Relaxed crystal structures

Li2RuF6 (P42/mnm), relaxed in r2SCAN:
{"group": "P4_2/mnm", "cell": {"a": 4.6, "c": 9.136}, "sites": [["Ru", "2a", 0, 0, 0], ["Li", "4e", 0, 0, 0.3317], ["F", "4f", 0.2908, 0.2908, 0], ["F", "8j", 0.3039, 0.3039, 0.3391]]}

AgRuF7 (C2/c), relaxed in r2SCAN:
{"group": "C2/c", "cell": {"a": 13.372, "b": 6.651, "c": 7.7, "beta": 121.08}, "sites": [["Ag", "4a", 0, 0, 0], ["Ru", "4c", 0.25, 0.25, 0], ["F", "4e", 0, 0.0915, 0.25], ["F", "8f", 0.1268, 0.2504, 0.0529], ["F", "8f", 0.1402, 0.248, 0.721], ["F", "8f", 0.2482, 0.0272, 0.5015]]}

AgRuF7 (C2/m), relaxed in r2SCAN:
{"group": "C2/m", "cell": {"a": 11.224, "b": 8.706, "c": 6.627, "beta": 99.15}, "sites": [["Ag", "4g", 0, 0.187, 0], ["Ru", "4i", 0.1652, 0.5, 0.7979], ["F", "4i", 0.0406, 0, 0.8289], ["F", "8j", 0.0416, 0.346, 0.775], ["F", "8j", 0.2814, 0.347, 0.822], ["F", "4i", 0.1651, 0.5, 0.0771], ["F", "4i", 0.1544, 0.5, 0.5188]]}

AgRuF7 (Cm), relaxed in r2SCAN:
{"group": "Cm", "cell": {"a": 11.078, "b": 8.736, "c": 7.863, "beta": 118.95}, "sites": [["Ag", "4b", 0, 0.1793, 0], ["Ru", "2a", 0.2413, 0.5, 0.1855], ["Ru", "2a", 0.732, 0.5, 0.6726], ["F", "2a", 0.1304, 0, 0.1537], ["F", "2a", 0.8769, 0, 0.8335], ["F", "4b", 0.1269, 0.3466, 0.2092], ["F", "4b", 0.8448, 0.3486, 0.8634], ["F", "4b", 0.3466, 0.3471, 0.1593], ["F", "4b", 0.6269, 0.3486, 0.5069], ["F", "2a", 0.1207, 0.5, 0.9199], ["F", "2a", 0.8517, 0.5, 0.5734], ["F", "2a", 0.3509, 0.5, 0.4502], ["F", "2a", 0.621, 0.5, 0.7918]]}

CoRuF8 (P-1), relaxed in r2SCAN:
{"group": "P-1", "cell": {"a": 4.985, "b": 5.483, "c": 5.625, "alpha": 122.05, "beta": 88.4, "gamma": 89.79}, "sites": [["Ru", "1a", 0, 0, 0], ["Co", "1e", 0.5, 0.5, 0], ["F", "2i", 0.1741, 0.2265, 0.882], ["F", "2i", 0.6967, 0.2528, 0.1251], ["F", "2i", 0.1473, 0.2191, 0.3448], ["F", "2i", 0.3568, 0.7118, 0.3333]]}

NiRuF8 (C2/m), relaxed in r2SCAN:
{"group": "C2/m", "cell": {"a": 9.713, "b": 5.454, "c": 4.624, "beta": 92.38}, "sites": [["Ni", "2a", 0, 0, 0], ["Ru", "2d", 0, 0.5, 0.5], ["F", "4i", 0.15, 0, 0.2177], ["F", "4i", 0.3421, 0, 0.7008], ["F", "8j", 0.0762, 0.2558, 0.7537]]}

CuRuF8 (P-1), relaxed in r2SCAN:
{"group": "P-1", "cell": {"a": 4.714, "b": 5.622, "c": 5.649, "alpha": 120.82, "beta": 85.33, "gamma": 93.55}, "sites": [["Ru", "1a", 0, 0, 0], ["Cu", "1e", 0.5, 0.5, 0], ["F", "2i", 0.2539, 0.1732, 0.8472], ["F", "2i", 0.7596, 0.3034, 0.1571], ["F", "2i", 0.1986, 0.1597, 0.3131], ["F", "2i", 0.2882, 0.6494, 0.3]]}
